Relaxed structures from a DFT study of Os on W's site at the top of the slip by 1/2[11-1] on (112) in W (Im-3m)

They can include metastable forms and reference structures, such as a clean host or a free molecule. Learned potentials proposed many of the starting structures, and made any amorphous part.

A guest at one site (OsW101), relaxed in r2SCAN with the slip held:
102
Lattice="0 -8.9631 0 8.2331 4.4815 0 0.6495 -2.2408 22.1807" pbc="T T T"
W 3.659 -6.722 0.549
W 0.915 -2.241 0.549
W 3.66 -2.242 0.549
W 6.403 -2.24 0.55
W 0.915 -6.722 0.55
W 6.403 2.24 0.55
W 1.829 -4.481 1.844
W 4.574 -4.481 1.845
W 7.319 -4.482 1.845
W 1.829 -0.001 1.843
W 4.573 0 1.843
W 7.319 0 1.844
W 2.744 -6.721 3.14
W 2.744 -2.241 3.14
W 5.491 -2.241 3.14
W 8.232 -2.24 3.14
W 5.49 2.241 3.14
W 8.232 2.24 3.14
W 0.915 -8.963 4.439
W 0.914 -4.481 4.437
W 3.659 -4.481 4.437
W 6.403 -4.481 4.439
W 3.662 -0.001 4.425
W 6.402 0 4.436
W 1.83 -6.723 5.732
W 4.572 -6.723 5.731
W 1.83 -2.24 5.732
W 4.571 -2.24 5.732
W 7.321 -2.238 5.734
W 7.32 2.239 5.734
W 2.744 -4.482 7.023
W 5.497 -4.481 7.013
W 8.237 -4.481 7.008
W 2.742 0.001 7.001
W 5.48 0 7.02
W 8.233 0 7.013
W 0.919 -6.718 8.31
W 3.654 -6.721 8.311
W 0.921 -2.244 8.309
W 3.654 -2.242 8.312
W 6.403 -2.235 8.315
W 6.404 2.234 8.315
Os 1.854 -8.96 9.494
W 1.84 -4.482 9.613
W 4.614 -4.482 9.597
W 7.34 -4.482 9.608
W 4.502 -0.001 9.613
W 7.294 0 9.595
W 1.55 -6.784 11.063
W 4.318 -6.696 11.108
W 4.322 -2.269 11.109
W 7.057 -2.255 11.1
W 1.55 -2.177 11.059
W 7.054 2.255 11.101
W 2.49 -8.963 12.339
W 2.467 -4.482 12.38
W 5.22 -4.482 12.391
W 7.957 -4.481 12.413
W 5.224 0 12.374
W 7.982 0 12.368
W 0.653 -6.727 13.67
W 3.389 -6.725 13.672
W 6.139 -6.728 13.687
W 0.654 -2.236 13.668
W 3.389 -2.237 13.672
W 6.139 -2.235 13.688
W 1.567 -8.963 14.959
W 1.565 -4.481 14.955
W 4.308 -4.482 14.965
W 7.054 -4.482 14.967
W 4.302 0 14.955
W 7.056 0 14.956
W 2.478 -6.721 16.252
W 5.223 -6.723 16.254
W 2.479 -2.242 16.251
W 5.223 -2.24 16.254
W 7.969 -2.24 16.257
W 7.969 2.24 16.257
W 0.65 -8.963 17.548
W 3.395 -8.963 17.549
W 0.65 -4.482 17.548
W 6.139 0 17.548
W 3.393 -4.481 17.55
W 6.137 -4.481 17.553
W 1.565 -6.723 18.845
W 4.308 -6.723 18.845
W 7.053 -6.722 18.845
W 1.564 -2.24 18.845
W 4.308 -2.24 18.845
W 7.053 -2.241 18.844
W 2.478 -8.963 20.14
W 2.479 -4.481 20.14
W 5.223 -4.482 20.141
W 7.968 -4.482 20.141
W 5.224 0 20.14
W 7.969 0.001 20.139
W 0.649 -6.722 21.435
W 3.394 -6.723 21.436
W 6.139 -6.723 21.435
W 0.649 -2.241 21.435
W 3.394 -2.24 21.436
W 6.138 -2.24 21.436

A guest at one site (OsW101), relaxed in r2SCAN with the slip held:
102
Lattice="0 -8.9631 0 8.2331 4.4815 0 0.6495 -2.2408 22.1807" pbc="T T T"
W 0.915 -6.722 0.548
W 3.658 -6.723 0.55
W 0.915 -2.241 0.549
W 6.404 2.241 0.549
W 3.659 -2.241 0.551
W 6.404 -2.241 0.55
W 1.828 -4.481 1.844
W 4.575 -4.482 1.844
W 7.318 -4.482 1.845
W 1.829 -0.001 1.844
W 4.575 0 1.844
W 7.318 0 1.845
W 2.747 -6.722 3.135
W 2.744 -2.241 3.141
W 5.49 -2.241 3.144
W 8.233 -2.241 3.143
W 5.487 2.24 3.138
W 8.232 2.241 3.14
W 0.915 -8.96 4.438
W 0.915 -4.485 4.438
W 3.659 -4.481 4.435
W 6.404 -4.482 4.438
W 3.658 0 4.435
W 6.404 0 4.439
W 1.83 -6.722 5.72
W 4.571 -6.722 5.732
W 1.825 -2.241 5.733
W 4.574 -2.241 5.732
W 7.329 -2.241 5.734
W 7.316 2.24 5.724
W 2.741 -4.49 7.009
W 5.494 -4.479 7.009
W 8.233 -4.487 7.015
W 2.74 0.009 7.009
W 5.493 -0.002 7.009
W 8.232 0.005 7.017
Os 0.936 -6.724 8.25
W 3.655 -6.722 8.311
W 0.91 -2.241 8.312
W 3.654 -2.241 8.304
W 6.405 -2.24 8.313
W 6.396 2.241 8.317
W 1.843 -8.973 9.59
W 1.846 -4.474 9.591
W 4.557 -4.473 9.592
W 7.323 -4.451 9.578
W 4.555 -0.007 9.591
W 7.319 -0.03 9.579
W 1.561 -6.723 11.047
W 4.304 -6.721 11.091
W 1.565 -2.242 11.103
W 4.318 -2.24 11.101
W 7.029 -2.241 11.12
W 7.075 2.24 11.079
W 2.479 -8.957 12.371
W 2.478 -4.488 12.37
W 5.224 -4.486 12.386
W 7.968 -4.48 12.381
W 5.224 0.006 12.386
W 7.968 -0.002 12.382
W 0.652 -6.723 13.671
W 3.389 -6.722 13.676
W 6.14 -6.722 13.676
W 0.65 -2.241 13.682
W 3.394 -2.241 13.683
W 6.137 -2.241 13.688
W 1.564 -8.961 14.959
W 1.564 -4.483 14.961
W 4.307 -4.483 14.961
W 7.055 -4.482 14.962
W 4.308 0.001 14.961
W 7.054 0 14.962
W 2.479 -6.723 16.254
W 5.224 -6.722 16.254
W 2.479 -2.241 16.256
W 5.224 -2.241 16.258
W 7.968 -2.241 16.257
W 7.967 2.241 16.256
W 0.65 -4.482 17.55
W 0.65 -8.963 17.55
W 3.394 -8.962 17.551
W 3.394 -4.482 17.551
W 6.138 -4.482 17.55
W 6.138 0 17.551
W 1.564 -6.722 18.847
W 4.307 -6.722 18.847
W 7.054 -6.723 18.846
W 1.564 -2.241 18.846
W 4.309 -2.241 18.847
W 7.053 -2.241 18.846
W 2.479 -8.963 20.142
W 2.479 -4.482 20.142
W 5.224 -4.482 20.141
W 7.968 -4.482 20.141
W 5.224 0 20.141
W 7.967 0.001 20.142
W 0.649 -6.722 21.436
W 3.395 -6.722 21.436
W 6.138 -6.722 21.437
W 0.65 -2.241 21.436
W 3.395 -2.241 21.436
W 6.137 -2.241 21.438

A guest at one site (OsW101), relaxed in r2SCAN with the slip held:
102
Lattice="0 -8.9631 0 8.2331 4.4815 0 0.6495 -2.2408 22.1807" pbc="T T T"
W 3.658 -6.721 0.55
W 3.658 -2.242 0.549
W 6.404 2.24 0.55
W 0.915 -6.722 0.55
W 0.915 -2.241 0.55
W 6.404 -2.241 0.55
W 1.828 -4.482 1.843
W 4.573 -4.481 1.844
W 1.829 0 1.845
W 4.575 0 1.841
W 7.317 0 1.842
W 7.321 -4.481 1.85
W 2.745 -6.725 3.141
W 2.745 -2.238 3.141
W 5.488 -2.24 3.138
W 8.233 -2.242 3.142
W 5.488 2.24 3.138
W 8.233 2.242 3.142
W 0.928 -8.963 4.448
W 0.911 -4.481 4.428
W 3.658 -4.482 4.433
W 6.397 -4.482 4.441
W 3.662 0 4.426
W 6.399 0 4.435
W 1.831 -6.717 5.726
W 4.567 -6.737 5.731
W 1.831 -2.246 5.726
W 4.567 -2.226 5.732
W 7.324 -2.244 5.728
W 7.323 2.244 5.728
W 2.747 -4.482 7
W 5.482 -4.482 7.01
W 8.228 -4.481 7.007
Os 2.739 0.001 7.006
W 5.497 -0.001 7.004
W 8.239 0 7.008
W 0.924 -6.734 8.291
W 3.659 -6.72 8.305
W 0.924 -2.229 8.291
W 3.658 -2.243 8.303
W 6.395 -2.241 8.304
W 6.395 2.24 8.303
W 1.829 -8.962 9.596
W 1.841 -4.481 9.584
W 4.555 -4.482 9.595
W 7.334 -4.482 9.59
W 4.561 -0.001 9.569
W 7.323 0 9.583
W 1.558 -6.733 11.09
W 4.316 -6.728 11.088
W 1.558 -2.229 11.09
W 4.317 -2.236 11.087
W 7.052 -2.24 11.097
W 7.051 2.239 11.096
W 2.479 -8.963 12.383
W 2.482 -4.482 12.372
W 5.225 -4.482 12.387
W 7.968 -4.481 12.384
W 5.221 0 12.379
W 7.966 0 12.381
W 0.65 -6.722 13.682
W 3.393 -6.722 13.68
W 6.138 -6.722 13.682
W 0.65 -2.241 13.681
W 3.393 -2.241 13.68
W 6.138 -2.241 13.682
W 1.564 -8.963 14.964
W 1.565 -4.481 14.959
W 4.309 -4.481 14.962
W 7.054 -4.482 14.965
W 4.308 0 14.963
W 7.052 0 14.962
W 2.48 -6.722 16.257
W 5.223 -6.723 16.257
W 2.479 -2.241 16.257
W 5.223 -2.24 16.257
W 7.968 -2.24 16.257
W 7.968 2.24 16.257
W 0.65 -8.963 17.552
W 3.394 -8.963 17.552
W 0.65 -4.482 17.551
W 3.394 -4.481 17.551
W 6.138 -4.482 17.552
W 6.138 0 17.552
W 1.564 -6.722 18.847
W 4.308 -6.722 18.848
W 7.053 -6.722 18.847
W 1.564 -2.241 18.847
W 4.308 -2.241 18.848
W 7.054 -2.241 18.847
W 2.479 -8.963 20.142
W 2.479 -4.482 20.142
W 5.224 -4.482 20.141
W 7.967 -4.481 20.143
W 5.224 0 20.141
W 7.967 0 20.143
W 0.65 -6.722 21.436
W 3.394 -6.722 21.435
W 6.139 -6.722 21.439
W 0.649 -2.241 21.437
W 3.394 -2.24 21.436
W 6.137 -2.241 21.437

A guest at one site (OsW101), relaxed in r2SCAN with the slip held:
102
Lattice="0 -8.9631 0 8.2331 4.4815 0 0.6495 -2.2408 22.1807" pbc="T T T"
Os 0.915 -6.722 0.547
W 3.667 -6.723 0.547
W 0.915 -2.241 0.548
W 3.655 -2.241 0.549
W 6.396 -2.24 0.548
W 6.408 2.241 0.546
W 1.828 -4.476 1.843
W 4.567 -4.484 1.838
W 7.326 -4.468 1.832
W 1.828 -0.006 1.843
W 4.568 0.003 1.838
W 7.326 -0.013 1.832
W 2.733 -6.723 3.117
W 2.746 -2.241 3.137
W 5.493 -2.241 3.13
W 8.231 -2.241 3.14
W 5.495 2.241 3.126
W 8.235 2.241 3.131
W 0.915 -8.96 4.422
W 0.914 -4.484 4.422
W 3.658 -4.483 4.423
W 6.405 -4.481 4.425
W 3.659 0.001 4.423
W 6.405 -0.001 4.425
W 1.83 -6.722 5.718
W 4.571 -6.722 5.713
W 1.83 -2.241 5.721
W 4.576 -2.241 5.721
W 7.318 -2.241 5.722
W 7.319 2.241 5.719
W 2.745 -4.482 6.999
W 5.488 -4.482 6.999
W 8.234 -4.482 7
W 2.744 0 6.999
W 5.488 0 6.999
W 8.234 0 7
W 0.916 -6.723 8.3
W 3.659 -6.722 8.298
W 0.915 -2.241 8.301
W 3.658 -2.241 8.299
W 6.404 -2.241 8.299
W 6.404 2.241 8.298
W 1.83 -8.963 9.589
W 1.83 -4.481 9.588
W 4.574 -4.481 9.588
W 7.318 -4.482 9.589
W 4.575 -0.001 9.588
W 7.318 0.001 9.588
W 1.563 -6.722 11.098
W 4.309 -6.722 11.096
W 1.564 -2.241 11.098
W 4.308 -2.241 11.097
W 7.053 -2.24 11.097
W 7.054 2.241 11.097
W 2.479 -8.963 12.388
W 2.479 -4.482 12.387
W 5.224 -4.482 12.387
W 7.968 -4.481 12.387
W 5.223 0 12.388
W 7.967 0 12.387
W 0.649 -6.722 13.688
W 3.395 -6.721 13.687
W 6.138 -6.722 13.688
W 0.65 -2.241 13.688
W 3.395 -2.241 13.686
W 6.138 -2.241 13.688
W 1.564 -8.963 14.967
W 1.564 -4.481 14.966
W 4.308 -4.482 14.969
W 7.053 -4.482 14.968
W 4.308 0 14.967
W 7.054 0 14.967
W 2.478 -6.722 16.262
W 5.224 -6.723 16.262
W 2.479 -2.241 16.262
W 5.224 -2.24 16.262
W 7.968 -2.241 16.263
W 7.968 2.241 16.263
W 0.649 -8.963 17.559
W 3.394 -8.963 17.553
W 0.649 -4.481 17.555
W 3.393 -4.482 17.557
W 6.141 -4.482 17.563
W 6.137 0 17.555
W 1.565 -6.725 18.854
W 4.308 -6.723 18.851
W 7.053 -6.721 18.853
W 1.565 -2.238 18.854
W 4.308 -2.24 18.851
W 7.053 -2.242 18.853
W 2.481 -8.963 20.137
W 2.477 -4.482 20.145
W 5.219 0 20.146
W 7.967 0 20.139
W 5.217 -4.481 20.151
W 7.979 -4.481 20.159
W 0.651 -6.717 21.434
W 3.386 -6.735 21.443
W 6.145 -6.721 21.438
W 0.651 -2.246 21.433
W 3.386 -2.228 21.444
W 6.144 -2.243 21.437

A guest at one site (OsW101), relaxed in r2SCAN with the slip held:
102
Lattice="0 -8.9631 0 8.2331 4.4815 0 0.6495 -2.2408 22.1807" pbc="T T T"
W 0.913 -6.728 0.55
W 3.653 -6.72 0.544
W 3.652 -2.242 0.544
W 6.412 -2.228 0.539
W 6.412 2.227 0.538
W 0.913 -2.235 0.55
W 1.818 -4.482 1.823
W 4.581 -4.482 1.831
W 7.32 -4.481 1.836
W 1.831 0 1.843
W 4.578 0 1.836
W 7.316 0 1.845
W 2.744 -6.721 3.129
W 2.744 -2.242 3.13
W 5.489 -2.24 3.131
W 8.233 -2.238 3.128
W 5.489 2.24 3.131
W 8.233 2.238 3.129
W 0.915 -8.963 4.427
W 0.915 -4.482 4.423
W 3.656 -4.481 4.419
W 6.405 -4.481 4.424
W 3.661 0 4.427
W 6.403 0 4.428
W 1.83 -6.722 5.72
W 4.573 -6.723 5.72
W 1.83 -2.241 5.72
W 4.573 -2.24 5.72
W 7.319 -2.241 5.721
W 7.319 2.241 5.721
W 2.745 -4.482 6.999
W 5.489 -4.482 6.999
W 8.233 -4.481 7.001
W 2.743 0 7
W 5.49 0 7
W 8.233 0 7.001
W 0.916 -6.723 8.3
W 3.659 -6.723 8.299
W 0.915 -2.24 8.3
W 3.659 -2.241 8.299
W 6.403 -2.241 8.3
W 6.403 2.241 8.301
W 1.83 -8.963 9.59
W 1.831 -4.482 9.59
W 4.573 -4.481 9.59
W 7.318 -4.481 9.59
W 4.573 -0.001 9.589
W 7.319 -0.001 9.589
W 1.564 -6.722 11.1
W 4.31 -6.722 11.099
W 1.565 -2.241 11.098
W 4.31 -2.241 11.099
W 7.052 -2.241 11.098
W 7.052 2.241 11.098
W 2.479 -8.964 12.387
W 2.479 -4.481 12.388
W 5.224 -4.482 12.389
W 7.968 -4.482 12.388
W 5.223 0 12.389
W 7.967 0 12.388
W 0.649 -6.722 13.688
W 3.393 -6.722 13.688
W 6.139 -6.722 13.688
W 0.65 -2.241 13.687
W 3.394 -2.241 13.69
W 6.138 -2.241 13.689
W 1.564 -8.963 14.968
W 1.564 -4.481 14.968
W 4.309 -4.482 14.968
W 7.053 -4.481 14.969
W 4.309 0 14.968
W 7.053 0 14.969
W 2.479 -6.722 16.26
W 5.222 -6.722 16.262
W 2.478 -2.241 16.264
W 5.227 -2.241 16.269
W 7.967 -2.241 16.265
W 7.968 2.241 16.261
W 0.65 -8.96 17.56
W 3.394 -8.963 17.557
W 0.65 -4.484 17.56
W 3.394 -4.482 17.557
W 6.139 -4.48 17.559
W 6.138 -0.001 17.559
W 1.567 -6.722 18.843
W 7.052 -6.722 18.846
W 4.305 -6.722 18.852
W 1.563 -2.241 18.852
W 4.302 -2.241 18.857
W 7.064 -2.241 18.866
W 2.471 -8.95 20.15
W 2.471 -4.495 20.149
W 5.23 -4.48 20.144
W 7.97 -4.487 20.138
W 5.23 -0.002 20.144
W 7.969 0.006 20.139
Os 0.649 -6.722 21.434
W 3.401 -6.723 21.434
W 6.142 -6.722 21.433
W 0.649 -2.241 21.434
W 3.39 -2.241 21.436
W 6.131 -2.24 21.435
